Relaxed surfaces of NdCuO2 (P63/mmc)

Miller indices refer to the conventional cell with roughly a = 3.7 Å, c = 11.3 Å. A slab's termination, or an adsorbate's site, needn't be the most stable one. Unless it was free, the lattice is the bulk crystal's, which may come from another functional.

A (10-10) slab (8 Cu, 8 Nd and 16 O atoms), relaxed in r2SCAN:
32
Lattice="3.7467 0 0 0 11.3369 0 0 0 27.4174" pbc="T T F"
O 0 6.713 7.892
Cu 0 8.503 7.905
O 0 10.293 7.892
Nd 1.873 5.893 8.89
Nd 1.873 11.113 8.89
O 0 1.043 9.903
O 0 4.625 9.903
Cu 0 2.834 9.954
O 1.873 6.699 11.05
O 1.873 10.306 11.05
Cu 1.873 8.503 11.056
Nd 0 0.112 12.084
Nd 0 5.557 12.084
O 1.873 1.043 13.216
Cu 1.873 2.834 13.224
O 1.873 4.626 13.216
O 0 6.711 14.201
Cu 0 8.503 14.194
O 0 10.294 14.201
Nd 1.873 5.78 15.334
Nd 1.873 11.225 15.334
O 0 1.03 16.368
Cu 0 2.834 16.361
O 0 4.638 16.368
O 1.873 6.712 17.515
Cu 1.873 8.503 17.464
O 1.873 10.293 17.515
Nd 0 0.224 18.527
Nd 0 5.444 18.527
O 1.873 1.044 19.525
Cu 1.873 2.834 19.513
O 1.873 4.624 19.525

A (10-12) slab (8 Cu, 8 Nd and 16 O atoms), relaxed in r2SCAN:
32
Lattice="3.7467 0 0 0 13.0629 0 0 0 26.6927" pbc="T T F"
O 3.413 0.062 8.644
O 2.052 6.325 8.904
Cu 2.815 1.741 9.061
Nd 0.159 5.054 9.253
O 2.123 3.402 9.468
Cu 1.881 8.001 9.521
Nd 1.583 12.006 9.5
O 1.73 9.694 10.139
O 3.498 11.771 11.035
O 0.095 4.813 11.517
Cu 3.609 0.32 11.763
Nd 3.659 9.621 11.777
Nd 1.936 3.281 11.863
O 0.047 1.965 12.398
Cu 0.081 6.327 12.531
O 1.811 10.17 13.203
O 0.06 7.893 13.445
Cu 1.79 11.736 14.117
O 1.824 3.035 14.251
Nd 3.682 1.719 14.785
Cu 2.009 4.68 14.885
Nd 1.959 8.443 14.871
O 1.776 0.187 15.131
O 2.12 6.293 15.613
O 0.141 8.369 16.509
Nd 0.288 6.057 17.149
Cu 3.737 10.062 17.127
O 3.495 1.598 17.18
Nd 1.712 13.01 17.395
Cu 2.803 3.26 17.587
O 3.565 11.738 17.744
O 2.205 4.938 18.004

A (20-23) slab (28 Cu, 28 Nd and 56 O atoms), relaxed in r2SCAN:
112
Lattice="7.4934 0 0 1.8734 24.6751 0 0 0 25.9556" pbc="T T F"
O 5.626 19.304 7.88
O 1.869 19.411 8.036
Nd 0.009 0.082 8.088
O 7.481 11.951 8.16
O 3.716 13.596 8.52
Nd 3.751 18.241 8.574
Nd 7.491 18.182 8.576
Cu 1.871 21.106 8.595
Cu 5.631 20.888 8.734
Cu 2.566 15.041 8.82
Cu 4.896 15.02 8.786
O 5.67 16.627 9.075
O 1.831 16.668 9.113
O 1.879 22.832 9.15
O 1.672 0.553 9.338
O 5.839 0.558 9.333
Nd 1.774 12.076 9.4
Nd 5.705 12.082 9.411
O 5.632 22.467 9.544
O 1.857 6.61 9.565
O 5.638 6.612 9.564
Cu 1.755 2.219 9.991
Cu 5.748 2.222 9.99
Nd 7.493 5.405 10.129
Cu 1.834 8.316 10.089
Cu 5.652 8.319 10.088
Nd 3.747 5.481 10.189
O 1.908 3.905 10.584
O 5.586 3.906 10.584
O 1.848 10.039 10.6
O 5.632 10.042 10.6
Nd 3.814 23.257 10.677
Nd 7.441 23.266 10.68
O 7.491 12.314 10.924
O 3.784 18.349 10.853
O 7.458 18.351 10.856
O 3.737 12.22 10.967
Cu 3.725 13.931 11.465
Cu 7.514 13.974 11.544
Nd 5.62 16.879 11.452
Nd 1.877 17.005 11.514
Cu 7.461 19.985 11.646
Cu 3.79 19.981 11.651
O 1.884 23.876 12.035
Nd 3.739 10.295 12.146
O 3.715 15.623 12.058
O 7.526 15.656 12.103
O 5.625 23.932 12.08
Nd 7.487 10.299 12.163
O 7.494 5.321 12.421
O 3.77 21.611 12.43
O 7.485 21.615 12.428
O 3.747 5.355 12.481
Cu 7.5 0.86 12.707
Cu 3.748 0.895 12.792
Nd 1.873 3.929 12.978
Nd 5.62 3.929 12.978
Cu 3.74 6.998 13.248
Cu 7.492 6.962 13.164
O 3.746 2.537 13.535
O 7.494 2.502 13.475
O 1.85 10.922 13.526
O 5.628 10.917 13.527
Nd 1.881 22.237 13.809
Nd 5.627 22.233 13.793
O 7.488 8.601 13.875
O 3.736 8.656 13.921
O 1.905 16.91 13.898
O 5.588 16.876 13.852
Cu 5.652 12.547 14.309
Cu 1.83 12.552 14.305
Nd 3.743 15.527 14.442
Cu 5.6 18.558 14.412
Nd 7.494 15.653 14.503
Cu 1.895 18.602 14.49
O 5.623 20.219 15.031
O 1.883 20.312 14.988
O 1.836 14.183 15.103
O 5.655 14.181 15.1
Nd 1.806 9.276 15.278
Nd 5.673 9.267 15.276
O 1.839 3.953 15.372
O 5.654 3.951 15.371
O 3.772 22.493 15.355
O 7.482 22.49 15.355
Nd 7.493 2.376 15.767
Nd 3.747 2.452 15.827
Cu 3.786 24.216 15.867
Cu 7.462 24.214 15.867
Cu 1.992 5.639 15.964
Cu 5.492 5.636 15.966
O 1.89 1.247 16.39
O 5.602 1.245 16.391
O 7.482 10.066 16.411
Nd 7.408 20.45 16.544
O 2.075 7.305 16.618
O 5.401 7.3 16.622
Nd 3.846 20.457 16.556
O 3.741 9.701 16.805
O 3.789 15.865 16.843
O 7.443 15.905 16.88
Cu 3.054 17.491 17.135
Cu 7.482 11.644 17.222
Cu 8.217 17.513 17.17
Cu 3.749 11.426 17.36
Nd 1.869 14.292 17.382
Nd 5.623 14.35 17.38
O 1.904 18.936 17.436
O 5.633 20.581 17.796
Nd 3.737 7.775 17.868
O 3.751 13.122 17.92
O 7.488 13.229 18.076

A (10-11) slab (16 Cu, 16 Nd and 32 O atoms), relaxed in r2SCAN:
64
Lattice="7.4934 0 0 1.8734 11.7921 0 0 0 27.998" pbc="T T F"
Nd 9.359 11.777 8.012
O 5.622 6.578 8.534
O 1.876 6.66 8.619
Cu 1.873 8.389 9.03
O 1.66 0.69 9.128
O 5.839 0.707 9.148
Cu 5.621 8.241 9.213
Nd 3.754 5.593 9.412
Nd 7.491 5.598 9.415
O 1.869 10.136 9.47
Cu 1.731 2.412 9.604
Cu 5.77 2.425 9.646
O 5.62 9.896 9.845
O 1.881 4.137 10.034
O 5.618 4.147 10.093
Nd 3.813 10.849 10.859
Nd 7.425 10.85 10.863
O 3.728 5.825 11.694
O 7.515 5.827 11.699
Cu 3.729 7.561 12.19
Cu 7.513 7.563 12.194
O 1.874 11.565 12.169
O 5.618 11.605 12.212
Nd 1.874 4.43 12.405
Nd 5.621 4.508 12.441
Cu 3.759 1.527 12.741
Cu 7.481 1.498 12.664
O 3.728 9.285 12.691
O 7.512 9.286 12.693
O 7.476 3.222 13.2
O 3.765 3.253 13.249
Nd 5.619 9.958 14.009
Nd 1.874 10.055 13.989
O 1.855 4.968 14.749
O 5.638 4.999 14.798
Cu 1.861 6.694 15.257
Cu 5.633 6.722 15.334
O 3.766 10.728 15.307
O 7.475 10.727 15.305
Nd 7.492 3.713 15.557
Nd 3.746 3.791 15.593
Cu 1.891 0.659 15.808
Cu 5.6 0.658 15.804
O 1.876 8.407 15.786
O 5.62 8.448 15.829
O 1.892 2.396 16.304
O 5.598 2.394 16.299
Nd 3.68 9.164 17.139
Nd 7.562 9.163 17.135
O 7.496 4.074 17.905
O 3.739 4.083 17.964
O 1.873 10.116 18.153
Cu 3.889 5.809 18.394
Cu 7.344 5.796 18.352
O 5.625 9.877 18.528
Nd 1.867 2.628 18.586
Nd 5.623 2.623 18.583
Cu 1.873 11.772 18.785
O 3.96 7.531 18.87
O 7.275 7.514 18.85
Cu 5.621 11.624 18.968
O 3.744 1.561 19.379
O 7.491 1.643 19.464
Nd 5.628 8.236 19.986

A (21-30) slab (18 Cu, 18 Nd and 36 O atoms), relaxed in r2SCAN:
72
Lattice="9.9129 0 0 0 11.3369 0 0 0 26.1488" pbc="T T F"
O 0.743 6.714 7.817
Cu 0.762 8.503 7.833
O 0.743 10.291 7.817
Nd 2.778 5.827 8.417
Nd 2.778 11.179 8.417
O 4.653 1.06 8.635
O 4.653 4.608 8.635
Cu 4.646 2.834 8.67
O 7.11 6.728 9.181
Cu 7.13 8.503 9.216
O 7.11 10.277 9.181
Nd 9.213 5.982 9.456
Nd 9.213 11.024 9.456
O 1.402 1.031 9.773
Cu 1.458 2.834 9.784
O 1.402 4.637 9.773
O 3.515 6.703 10.346
O 3.515 10.303 10.346
Cu 3.494 8.503 10.374
Nd 5.721 0.17 10.495
Nd 5.721 5.498 10.495
O 7.91 1.048 10.991
Cu 7.925 2.834 11.036
O 7.91 4.621 10.991
O 0.084 6.705 11.495
Cu 0.103 8.503 11.512
O 0.084 10.301 11.495
Nd 2.123 0.217 11.951
Nd 2.123 5.451 11.951
O 4.302 1.045 12.325
Cu 4.305 2.834 12.346
O 4.302 4.624 12.325
Cu 6.417 8.503 12.523
O 6.41 6.704 12.555
O 6.41 10.301 12.555
Nd 8.497 0 13.074
Nd 8.497 5.668 13.074
O 0.67 1.036 13.594
Cu 0.664 2.834 13.626
O 0.67 4.632 13.594
O 2.778 6.713 13.824
Cu 2.776 8.503 13.803
O 2.778 10.292 13.824
Nd 4.958 5.885 14.198
Nd 4.958 11.12 14.198
Cu 6.977 2.834 14.637
O 6.997 1.036 14.654
O 6.997 4.632 14.654
Cu 9.068 8.503 15.113
O 9.084 6.716 15.158
O 9.084 10.289 15.158
Nd 1.36 5.839 15.654
Nd 1.36 11.167 15.654
O 3.566 1.034 15.803
Cu 3.587 2.834 15.775
O 3.566 4.634 15.803
O 5.679 6.7 16.376
Cu 5.623 8.503 16.364
O 5.679 10.306 16.376
Nd 7.78 0.313 16.693
Nd 7.78 5.355 16.693
Cu 9.863 2.834 16.933
O 9.883 1.06 16.968
O 9.883 4.609 16.968
O 2.428 6.729 17.514
Cu 2.435 8.503 17.479
O 2.428 10.277 17.514
Nd 4.303 0.158 17.732
Nd 4.303 5.51 17.732
O 6.338 1.046 18.331
Cu 6.319 2.834 18.316
O 6.338 4.622 18.331

A (21-32) slab (18 Cu, 18 Nd and 36 O atoms), relaxed in r2SCAN:
72
Lattice="9.9129 0 0 -2.8322 11.5992 0 0 0 26.2691" pbc="T T F"
O 3.879 0.908 8.097
O 8.062 6.559 8.258
Cu 2.957 2.469 8.398
Nd 0.014 5.236 8.517
Nd 6.045 0.23 8.723
O 1.954 3.967 8.678
Cu -1.891 8.305 8.698
O 8.164 0.783 9.126
O -1.971 10.048 9.089
Cu 8.3 2.484 9.538
O 4.304 6.446 9.515
Nd 6.445 5.694 9.687
Cu 4.14 8.198 9.701
Nd -0.137 11.24 9.678
O 8.427 4.235 9.841
O 3.985 9.978 9.861
O 0.739 6.093 10.444
Nd 6.281 10.763 10.524
Nd 2.924 4.939 10.576
O 4.919 0.422 10.65
Cu 4.982 2.224 10.787
Cu 0.612 7.862 10.818
O 5.114 4.013 10.862
O 0.61 9.616 11.245
O 1.287 0.199 11.385
Cu 1.335 1.95 11.739
O 7.108 5.979 11.867
Nd -0.705 4.797 12.041
Nd 2.819 10.26 11.997
O 1.392 3.706 12.073
Cu 7.07 7.744 12.212
O 4.832 11.505 12.394
O 7.031 9.51 12.507
Cu 7.713 1.675 12.814
O 3.534 5.587 12.947
Nd 5.664 4.503 13.135
Nd -0.708 10.303 13.135
O 7.795 3.418 13.322
Cu 3.616 7.331 13.455
O 1.465 11.096 13.762
O 3.664 9.1 13.876
Cu 4.259 1.261 14.057
Nd 2.121 4.209 14.228
O 0.024 5.3 14.197
Nd 5.678 10.345 14.273
O 4.221 3.027 14.402
Cu 0.081 7.056 14.53
O 0.129 8.807 14.884
O -2.026 10.99 15.024
O 6.215 4.993 15.408
Cu 0.804 1.144 15.452
Cu 6.347 6.781 15.482
O 6.41 8.584 15.619
Nd 8.405 4.067 15.693
Nd 2.216 9.842 15.745
O 0.677 2.913 15.825
O 2.902 4.771 16.428
O 4.512 10.627 16.408
Cu 7.189 0.808 16.568
Nd 4.884 3.312 16.582
Nd -1.279 9.365 16.591
Cu 3.029 6.522 16.731
O 7.025 2.56 16.754
O 3.165 8.223 17.143
O 0.555 10.557 17.18
Nd 5.284 8.776 17.546
Cu 3.307 0.701 17.571
O -0.538 5.039 17.591
Nd 1.402 3.769 17.752
Cu -1.541 6.537 17.871
O 3.267 2.447 18.011
O 7.45 8.098 18.172
